Relaxed structures from a DFT study of B on C's site in SiC (F-43m)

They can include metastable forms and reference structures, such as a clean host or a free molecule. Learned potentials proposed many of the starting structures, and made any amorphous part.

A periodic cell (BC127Si128, net moment 1 μB), relaxed in r2SCAN:
256
Lattice="-8.7134 8.7134 8.7134 8.7134 -8.7134 8.7134 8.7134 8.7134 -8.7134" pbc="T T T"
C 7.623 7.624 -7.624
Si 8.711 6.536 -6.534
Si 6.533 8.714 -6.534
C 7.623 5.446 -5.446
C 5.445 7.625 -5.445
Si 4.357 4.358 -4.356
Si 8.713 4.358 -4.356
Si 6.534 6.537 -4.356
Si 4.355 8.715 -4.356
C 3.267 3.268 -3.267
C 7.624 3.269 -3.268
C 11.983 3.271 -3.267
C 5.445 5.446 -3.268
C 9.802 5.447 -3.267
C 3.266 7.625 -3.267
C 7.623 7.625 -3.267
C 5.444 9.803 -3.266
Si 4.358 2.18 -2.18
Si 8.715 2.181 -2.179
Si 13.07 2.179 -2.177
Si 2.178 4.358 -2.178
Si 6.533 4.358 -2.18
Si 10.892 4.358 -2.177
Si 4.356 6.537 -2.179
Si 8.712 6.536 -2.178
Si 6.534 8.715 -2.177
Si 4.354 10.892 -2.176
C 7.625 1.093 -1.087
C 11.981 1.089 -1.089
C 1.088 3.268 -1.089
C 5.444 3.268 -1.09
C 9.801 3.269 -1.09
C 3.268 5.446 -1.09
C 7.62 5.446 -1.092
C 1.088 7.623 -1.089
C 5.445 7.625 -1.089
C 9.802 7.623 -1.089
C 3.265 9.8 -1.087
C 7.626 9.798 -1.084
C 5.448 11.952 -1.059
C 3.262 14.15 -1.086
Si 4.353 0.006 0.006
Si 8.713 0 0
Si 17.424 0.001 0.001
Si 2.176 2.18 0.001
Si 6.535 2.18 -0.001
Si 10.889 2.177 -0.002
Si -0.002 4.358 0.002
Si 4.356 4.357 0
Si 8.707 4.357 -0.005
Si 13.068 4.357 0.003
Si 2.179 6.536 -0.002
Si 6.533 6.535 0
Si 10.889 6.535 0
Si 4.356 8.713 0.002
Si 8.714 8.71 0.003
Si 2.177 10.891 0
Si 6.536 10.877 0.016
Si 4.362 13.061 0.005
Si 2.171 15.251 0.006
C 7.625 -1.088 1.092
C 11.981 -1.09 1.09
C 1.088 1.089 1.089
C 5.446 1.09 1.09
C 9.8 1.088 1.089
C 14.158 1.085 1.086
C -1.091 3.268 1.091
C 3.267 3.267 1.089
C 7.621 3.268 1.088
C 11.975 3.265 1.086
C 1.092 5.446 1.086
C 5.444 5.446 1.089
C 9.791 5.445 1.08
C 3.267 7.623 1.09
C 7.622 7.623 1.09
C 1.089 9.804 1.089
C 5.445 9.792 1.1
C 3.265 11.979 1.092
C 1.087 14.158 1.09
Si 4.358 -2.181 2.179
Si 8.715 -2.18 2.181
Si 13.069 -2.178 2.18
Si 2.176 0.001 2.18
Si 6.535 -0.002 2.18
Si 10.888 -0.003 2.178
Si -0.003 2.181 2.181
Si 4.354 2.179 2.18
Si 8.708 2.176 2.177
Si 13.061 2.171 2.172
Si -2.184 4.361 2.185
Si 2.176 4.358 2.179
Si 6.533 4.357 2.178
Si 10.875 4.355 2.165
Si 0.006 6.543 2.172
Si 4.355 6.535 2.18
Si 8.71 6.534 2.176
Si 2.18 8.716 2.178
Si 6.533 8.708 2.184
Si 0.001 10.896 2.177
Si 4.357 10.889 2.181
Si -2.18 13.071 2.178
Si 2.179 13.069 2.18
C 11.949 5.444 3.24
C 3.267 -3.267 3.268
C 7.623 -3.268 3.269
C 11.983 -3.267 3.272
C 1.089 -1.09 3.267
C 5.444 -1.09 3.268
C 9.8 -1.091 3.269
C -1.091 1.089 3.268
C 3.267 1.088 3.267
C 7.62 1.087 3.268
C 11.975 1.085 3.266
C 1.088 3.268 3.268
C 5.444 3.267 3.268
C 9.795 3.263 3.264
C 14.156 3.252 3.254
C -1.075 5.448 3.254
C 3.266 5.446 3.268
C 7.622 5.445 3.268
C 1.092 7.629 3.266
C 5.444 7.621 3.272
C 9.797 7.626 3.266
C -1.086 9.809 3.264
C 3.268 9.804 3.269
C 7.623 9.801 3.27
C -3.268 11.982 3.268
C 1.09 11.984 3.268
Si 13.009 4.334 4.337
Si 10.883 6.531 4.348
Si -2.157 6.594 4.337
Si 4.358 -4.356 4.358
Si 8.713 -4.356 4.358
Si 2.178 -2.179 4.358
Si 6.533 -2.18 4.358
Si 10.891 -2.178 4.358
Si -0.001 0.001 4.358
Si 4.356 -0.001 4.358
Si 8.707 -0.006 4.357
Si -2.183 2.182 4.362
Si 2.177 2.178 4.358
Si 6.533 2.177 4.357
Si 10.874 2.163 4.356
Si -0.005 4.36 4.362
Si 4.354 4.357 4.357
Si 8.71 4.354 4.355
Si 2.176 6.536 4.357
Si 6.533 6.533 4.358
Si 0.014 8.73 4.356
Si 4.355 8.713 4.358
Si 8.71 8.713 4.356
Si -2.177 10.894 4.355
Si 2.183 10.897 4.358
Si 6.534 10.891 4.358
C 7.623 -5.445 5.447
C 5.445 -3.268 5.447
C 9.801 -3.267 5.447
C 3.268 -1.091 5.446
C 7.619 -1.093 5.447
C 1.094 1.083 5.447
C 5.444 1.089 5.446
C 9.79 1.078 5.446
C -1.071 3.248 5.449
C 11.948 3.238 5.445
C 3.266 3.267 5.446
C 7.622 3.267 5.446
B -3.232 5.409 5.413
C 1.087 5.447 5.448
C 5.444 5.445 5.446
C 9.799 5.445 5.445
C 3.266 7.624 5.446
C 7.623 7.624 5.447
C -1.061 7.656 5.445
C -3.267 9.804 5.445
C 1.099 9.814 5.446
C 5.445 9.803 5.447
Si 8.71 -6.533 6.537
Si 6.534 -4.356 6.537
Si 4.357 -2.179 6.537
Si 8.711 -2.179 6.536
Si 2.18 -0.003 6.537
Si 6.533 -0.001 6.536
Si 10.889 -0.001 6.535
Si 0.008 2.169 6.543
Si 4.355 2.179 6.535
Si 8.71 2.175 6.534
Si 10.884 4.347 6.53
Si 2.176 4.356 6.537
Si 6.533 4.357 6.534
Si -0.001 6.537 6.538
Si 4.354 6.534 6.535
Si 8.711 6.533 6.533
Si -2.17 8.72 6.53
Si 2.178 8.715 6.535
Si 6.533 8.713 6.535
Si -2.154 4.332 6.589
Si -4.395 6.572 6.565
C 7.623 -7.624 7.625
C 5.445 -5.445 7.626
C 3.267 -3.267 7.626
C 7.623 -3.268 7.626
C 5.445 -1.09 7.626
C 3.267 1.089 7.624
C 7.622 1.09 7.624
C 1.093 3.265 7.629
C 5.444 3.271 7.621
C 9.797 3.265 7.626
C 3.266 5.446 7.624
C 7.623 5.446 7.624
C -7.624 7.623 7.623
C -3.259 7.629 7.628
C 1.091 7.626 7.626
C 5.445 7.623 7.623
C -5.446 9.802 7.623
C -1.061 5.443 7.655
Si 6.533 -6.534 8.715
Si 6.534 -2.177 8.716
Si 4.356 0.001 8.713
Si 8.713 0.002 8.711
Si 2.18 2.177 8.716
Si 6.533 2.183 8.709
Si 0.014 4.355 8.729
Si 4.355 4.358 8.713
Si 8.711 4.356 8.713
Si -2.17 6.529 8.718
Si 2.178 6.535 8.716
Si 6.533 6.535 8.713
Si 4.354 8.711 8.712
C 5.443 -3.266 9.805
C 3.265 -1.088 9.801
C 7.625 -1.085 9.799
C 1.089 1.088 9.804
C 5.445 1.1 9.793
C -1.086 3.263 9.809
C 3.268 3.269 9.804
C 7.623 3.27 9.802
C -3.267 5.444 9.804
C 1.099 5.445 9.814
C 5.445 5.447 9.803
C -5.446 7.623 9.801
Si 4.354 -2.176 10.893
Si 2.177 0 10.892
Si 6.535 0.016 10.878
Si 0.001 2.176 10.896
Si 4.357 2.181 10.89
Si -2.177 4.354 10.893
Si 2.183 4.357 10.897
C 5.447 -1.058 11.954
C 3.265 1.093 11.979
C -3.268 3.267 11.982
C 1.089 3.268 11.984
Si 4.36 0.007 13.061
Si 2.178 2.18 13.07
C 3.259 -1.082 14.149
C 1.086 1.092 14.158
Si 2.17 0.008 15.25

A periodic cell (BC127Si128, charge -1), relaxed in r2SCAN:
256
Lattice="-8.7134 8.7134 8.7134 8.7134 -8.7134 8.7134 8.7134 8.7134 -8.7134" pbc="T T T"
Si 8.7 6.548 -6.522
C 7.6 5.448 -5.422
C 5.441 7.627 -5.443
Si 4.356 4.357 -4.355
Si 4.355 8.714 -4.356
Si 6.527 6.533 -4.35
C 7.622 3.266 -3.264
C 11.983 3.265 -3.263
C 5.436 5.447 -3.259
C 9.801 5.446 -3.268
C 3.265 7.623 -3.267
C 7.62 7.627 -3.263
C 5.444 9.803 -3.267
Si 4.356 2.179 -2.178
Si 8.712 2.178 -2.179
Si 13.069 2.178 -2.177
Si 2.177 4.356 -2.177
Si 6.533 4.357 -2.179
Si 10.89 4.357 -2.182
Si 4.352 6.534 -2.175
Si 8.713 6.535 -2.182
Si 2.177 8.714 -2.179
Si 6.534 8.714 -2.177
Si 4.355 10.892 -2.177
Si 2.178 13.069 -2.171
C 3.269 1.093 -1.091
C 7.624 1.09 -1.088
C 11.979 1.089 -1.087
C 1.088 3.267 -1.088
C 5.445 3.269 -1.088
C 9.802 3.268 -1.089
C 3.263 5.446 -1.086
C 7.624 5.446 -1.089
C 1.088 7.625 -1.088
C 5.444 7.623 -1.087
C 9.801 7.624 -1.089
C 3.268 9.8 -1.09
Si 4.362 0.006 0.002
Si 8.711 -0.001 0.001
Si 13.07 0.001 0.001
Si 2.177 2.174 0.001
Si 6.537 2.181 0.001
Si 10.89 2.179 0
Si 15.247 2.177 0.001
Si 0 4.355 0.002
Si 4.355 4.356 0.001
Si 8.713 4.358 -0.001
Si 2.176 6.536 0.002
Si 6.535 6.534 0
Si 10.89 6.534 -0.001
Si -0.001 8.718 0.001
Si 4.356 8.714 0
Si 2.178 10.899 0
Si 6.533 10.891 0
Si 4.349 13.069 0
C 3.29 -1.066 1.087
C 7.622 -1.09 1.09
C 11.98 -1.09 1.09
C 16.313 -1.066 1.092
C 1.088 1.088 1.09
C 5.453 1.098 1.089
C 9.801 1.089 1.09
C 14.15 1.098 1.091
C -1.09 3.267 1.09
C 3.266 3.267 1.09
C 7.626 3.27 1.09
C 11.977 3.27 1.09
C 1.088 5.446 1.09
C 5.445 5.446 1.09
C 9.801 5.446 1.09
C -1.09 7.625 1.09
C 3.266 7.625 1.09
C 7.626 7.621 1.09
C 1.088 9.804 1.09
C 5.453 9.794 1.091
C 3.29 11.958 1.092
B 1.088 14.159 1.09
Si 4.349 -2.178 2.18
Si 8.711 -2.179 2.178
Si 13.073 -2.179 2.179
Si 2.178 -0.007 2.18
Si 6.533 0.001 2.179
Si 10.891 -0.001 2.178
Si 15.241 0.006 2.177
Si -0.001 2.174 2.179
Si 4.356 2.177 2.179
Si 8.713 2.179 2.18
Si 13.066 2.182 2.178
Si -2.179 4.356 2.178
Si 2.176 4.355 2.178
Si 6.535 4.357 2.18
Si 10.89 4.358 2.18
Si 0 6.536 2.178
Si 4.355 6.536 2.178
Si 8.713 6.534 2.18
Si -2.18 8.714 2.179
Si 2.177 8.718 2.179
Si 6.537 8.71 2.178
Si -0.002 10.899 2.18
Si 4.362 10.885 2.177
Si -2.173 13.069 2.18
Si 2.19 13.058 2.191
C 3.29 -3.27 3.291
C 7.622 -3.268 3.268
C 11.98 -3.267 3.268
C 1.085 -1.066 3.291
C 5.447 -1.088 3.269
C 9.801 -1.092 3.265
C -1.093 1.093 3.271
C 3.268 1.092 3.269
C 7.624 1.089 3.267
C 11.979 1.09 3.267
C 1.088 3.267 3.268
C 5.444 3.268 3.267
C 9.801 3.268 3.269
C -1.087 5.446 3.265
C 3.263 5.446 3.265
C 7.623 5.446 3.269
C -3.268 7.623 3.267
C 1.088 7.625 3.268
C 5.445 7.623 3.267
C -1.092 9.8 3.269
C 3.269 9.799 3.271
C 1.091 11.958 3.291
Si 4.362 -4.355 4.364
Si 8.711 -4.356 4.356
Si 2.178 -2.178 4.35
Si 6.533 -2.178 4.358
Si 10.891 -2.179 4.356
Si 0.001 0.006 4.364
Si 4.355 -0.001 4.357
Si 8.713 -0.003 4.354
Si -2.18 2.179 4.357
Si 2.177 2.177 4.358
Si 6.534 2.178 4.357
Si 10.891 2.178 4.358
Si -4.357 4.357 4.358
Si -0.001 4.356 4.356
Si 4.352 4.357 4.354
Si 8.712 4.357 4.362
Si -2.176 6.534 4.354
Si 2.177 6.536 4.356
Si 6.533 6.535 4.358
Si 10.89 6.535 4.362
Si -4.358 8.714 4.357
Si -0.001 8.714 4.358
Si 4.356 8.713 4.357
Si -2.179 10.892 4.357
Si 2.175 10.885 4.364
Si -0.002 13.069 4.35
C 7.624 -5.445 5.447
C 11.979 -5.445 5.446
C 9.801 -3.268 5.446
C 3.268 -1.088 5.449
C 7.624 -1.09 5.446
C 5.444 1.089 5.446
C 9.8 1.081 5.438
C -1.09 3.269 5.447
C 3.265 3.268 5.446
C 7.62 3.265 5.443
C 11.981 3.266 5.444
C -3.26 5.447 5.438
C 1.088 5.446 5.446
C 5.436 5.445 5.438
C 9.801 5.446 5.448
C -5.444 7.627 5.443
C -1.089 7.623 5.446
C 3.266 7.623 5.447
C 7.622 7.626 5.444
C -3.268 9.803 5.446
C 5.445 9.802 5.447
C 5.453 -3.268 5.455
C 1.087 1.098 5.455
C 1.089 9.794 5.455
Si 8.712 -6.536 6.535
Si 6.537 -4.356 6.539
Si 4.356 -2.178 6.535
Si 8.713 -2.178 6.536
Si 2.177 0.001 6.535
Si 6.534 -0.001 6.535
Si -0.001 2.182 6.539
Si 4.355 2.178 6.535
Si 8.714 2.172 6.529
Si -2.18 4.357 6.535
Si 2.178 4.357 6.536
Si 6.527 4.359 6.529
Si -4.351 6.533 6.529
Si -0.002 6.534 6.536
Si 4.356 6.535 6.535
Si 8.712 6.536 6.542
Si -2.179 8.714 6.535
Si 2.177 8.71 6.539
Si 6.534 8.713 6.536
C 7.622 -7.622 7.623
C 5.445 -5.445 7.626
C 3.266 -3.268 7.624
C 7.626 -3.268 7.628
C 5.444 -1.09 7.626
C -1.09 1.09 7.626
C 3.265 1.089 7.625
C 7.62 1.085 7.622
C 9.799 3.244 7.602
C -3.266 3.266 7.623
C 1.088 3.27 7.628
C 5.441 3.265 7.622
C -5.424 5.448 7.602
C -1.091 5.446 7.625
C 3.267 5.446 7.625
C 7.6 5.443 7.602
C -3.265 7.627 7.622
C 1.088 7.621 7.628
C 5.442 7.626 7.623
Si 4.355 -4.356 8.713
Si 6.535 -2.178 8.714
Si -0.001 -0.001 8.713
Si 4.352 -0.003 8.714
Si 2.178 2.179 8.714
Si 6.527 2.172 8.716
Si 8.7 4.344 8.701
Si -0.002 4.358 8.715
Si 4.36 4.357 8.714
Si -6.524 6.548 8.701
Si -2.184 6.535 8.714
Si 2.178 6.534 8.715
Si 6.541 6.536 8.713
Si 8.712 8.707 8.713
C 5.445 -3.268 9.803
C 3.263 -1.092 9.803
C 1.088 1.089 9.803
C 5.436 1.081 9.802
C 7.6 3.244 9.801
C -1.091 3.268 9.803
C 3.267 3.268 9.803
C -3.27 5.446 9.803
C 1.088 5.446 9.803
C 5.446 5.446 9.803
Si 4.355 -2.179 10.893
Si 2.177 -0.001 10.893
Si -0.002 2.179 10.892
Si 4.356 2.178 10.892
Si -2.184 4.357 10.892
Si 2.178 4.358 10.891
C 5.444 -5.445 11.981
C 3.266 -3.267 11.982
C 1.088 -1.09 11.982
C -1.089 1.089 11.981
C 3.266 1.09 11.98
C -3.265 3.265 11.984
C 1.088 3.27 11.979
C 5.442 3.266 11.983
Si -0.001 0.001 13.072
Si -2.179 2.178 13.071
Si 2.177 2.181 13.067
C 1.089 1.098 14.151
Si 2.175 0.006 15.242
C 1.091 -1.066 16.315
